Relaxed structures from a DFT study of an NbOI2-type monolayer of NbOBr2; at +4% strain along the halogen-bridged axis with the other axis held

They can include metastable forms, forms that only their symmetry keeps from distorting, and reference structures, such as a clean host or a free molecule. Many lattices were held, and may come from another functional.

A free-standing sheet (4 Br, 2 Nb and 2 O atoms), relaxed in r2SCAN+rVV10:
8
Lattice="3.8692 0 0 0 7.2788 0 0 0 19" pbc="T T F"
Br 0.049 0 7.424
Br 0.049 3.639 7.775
Nb 0.049 1.548 9.5
O 1.984 1.581 9.5
Nb 0.049 5.731 9.5
O 1.984 5.698 9.5
Br 0.049 3.639 11.225
Br 0.049 0 11.576

A free-standing sheet (4 Br, 2 Nb and 2 O atoms), relaxed in r2SCAN+rVV10:
8
Lattice="3.8692 0 0 0 7.2788 0 0 0 19" pbc="T T F"
Br 0.02 0 7.458
Br 0.004 3.639 7.81
Nb 0.14 1.547 9.533
O 1.967 1.583 9.533
Nb 0.141 5.731 9.533
O 1.967 5.696 9.532
Br 0.004 3.64 11.255
Br 0.02 0 11.608

A free-standing sheet (4 Br, 2 Nb and 2 O atoms), relaxed in r2SCAN+rVV10:
8
Lattice="3.8692 0 0 0 7.2788 0 0 0 19" pbc="T T F"
Br 0.049 0 7.422
Br 0.049 3.639 7.78
Nb 3.815 1.546 9.5
O 1.983 1.569 9.5
Nb 0.153 5.733 9.5
O 1.985 5.71 9.5
Br 0.049 3.639 11.22
Br 0.049 0 11.578

A free-standing sheet (4 Br, 2 Nb and 2 O atoms), relaxed in r2SCAN+rVV10 while held at one point of the path of reversal:
8
Lattice="3.8692 0 0 0 7.2788 0 0 0 19" pbc="T T F"
Br 0.049 0 7.455
Br 0.049 3.64 7.812
Nb 3.815 1.546 9.533
O 1.983 1.57 9.532
Nb 0.153 5.732 9.533
O 1.985 5.709 9.533
Br 0.049 3.639 11.253
Br 0.049 0 11.611

A free-standing sheet (4 Br, 2 Nb and 2 O atoms), relaxed in r2SCAN:
8
Lattice="3.8853 0 0 0 7.3143 0 0 0 19" pbc="T T F"
Br 0.049 0 7.426
Br 0.049 3.657 7.778
Nb 0.049 1.555 9.5
O 1.992 1.585 9.5
O 1.992 5.729 9.5
Nb 0.049 5.759 9.5
Br 0.049 3.657 11.222
Br 0.049 0 11.574

A free-standing sheet (4 Br, 2 Nb and 2 O atoms), relaxed in r2SCAN:
8
Lattice="3.8853 0 0 0 7.3143 0 0 0 19" pbc="T T F"
Br 0.017 0 7.461
Br 0 3.657 7.814
Nb 0.153 1.555 9.533
O 1.97 1.588 9.533
O 1.97 5.726 9.533
Nb 0.153 5.759 9.533
Br 0 3.657 11.252
Br 0.018 0 11.605

A free-standing sheet (4 Br, 2 Nb and 2 O atoms), relaxed in r2SCAN:
8
Lattice="3.8853 0 0 0 7.3143 0 0 0 19" pbc="T T F"
Br 0.049 0 7.425
Br 0.049 3.657 7.784
O 1.995 1.572 9.5
Nb 3.816 1.553 9.5
O 1.989 5.742 9.5
Nb 0.168 5.761 9.5
Br 0.049 3.657 11.216
Br 0.049 0 11.575

A free-standing sheet (4 Br, 2 Nb and 2 O atoms), relaxed in r2SCAN while held at one point of the path of reversal:
8
Lattice="3.8853 0 0 0 7.3143 0 0 0 19" pbc="T T F"
Br 0.05 0 7.458
Br 0.049 3.657 7.817
O 1.995 1.572 9.532
Nb 3.816 1.553 9.533
O 1.989 5.742 9.533
Nb 0.168 5.761 9.533
Br 0.049 3.657 11.249
Br 0.049 0 11.608

A free-standing sheet (4 Br, 2 Nb and 2 O atoms), relaxed in PBEsol:
8
Lattice="3.8636 0 0 0 7.2442 0 0 0 19" pbc="T T F"
Br 0.049 0 7.443
Br 0.049 3.622 7.793
Nb 0.049 1.546 9.5
O 1.981 1.582 9.5
Nb 0.049 5.698 9.5
O 1.981 5.662 9.5
Br 0.049 3.622 11.207
Br 0.049 0 11.557

A free-standing sheet (4 Br, 2 Nb and 2 O atoms), relaxed in PBEsol:
8
Lattice="3.8636 0 0 0 7.2442 0 0 0 19" pbc="T T F"
Br 0.022 0 7.478
Br 0.005 3.622 7.828
Nb 0.132 1.546 9.533
O 1.968 1.585 9.533
Nb 0.133 5.697 9.533
O 1.969 5.661 9.533
Br 0.005 3.622 11.237
Br 0.022 0 11.588

A free-standing sheet (4 Br, 2 Nb and 2 O atoms), relaxed in PBEsol:
8
Lattice="3.8636 0 0 0 7.2442 0 0 0 19" pbc="T T F"
Br 0.049 0 7.442
Br 0.049 3.622 7.798
Nb 3.817 1.545 9.5
O 1.975 1.571 9.5
Nb 0.145 5.699 9.5
O 1.987 5.674 9.5
Br 0.049 3.622 11.202
Br 0.049 0 11.558

A free-standing sheet (4 Br, 2 Nb and 2 O atoms), relaxed in PBEsol while held at one point of the path of reversal:
8
Lattice="3.8636 0 0 0 7.2442 0 0 0 19" pbc="T T F"
Br 0.05 -0.001 7.475
Br 0.049 3.623 7.831
Nb 3.817 1.545 9.533
O 1.975 1.573 9.53
Nb 0.145 5.698 9.533
O 1.987 5.673 9.535
Br 0.05 3.621 11.235
Br 0.048 0 11.59

A free-standing sheet (4 Br, 2 Nb and 2 O atoms), relaxed in LDA:
8
Lattice="3.8139 0 0 0 7.179 0 0 0 19" pbc="T T F"
Br 0.049 0 7.453
Br 0.049 3.589 7.801
Nb 0.049 1.534 9.5
O 1.955 1.583 9.5
Nb 0.048 5.645 9.5
O 1.956 5.596 9.5
Br 0.049 3.589 11.199
Br 0.049 0 11.547
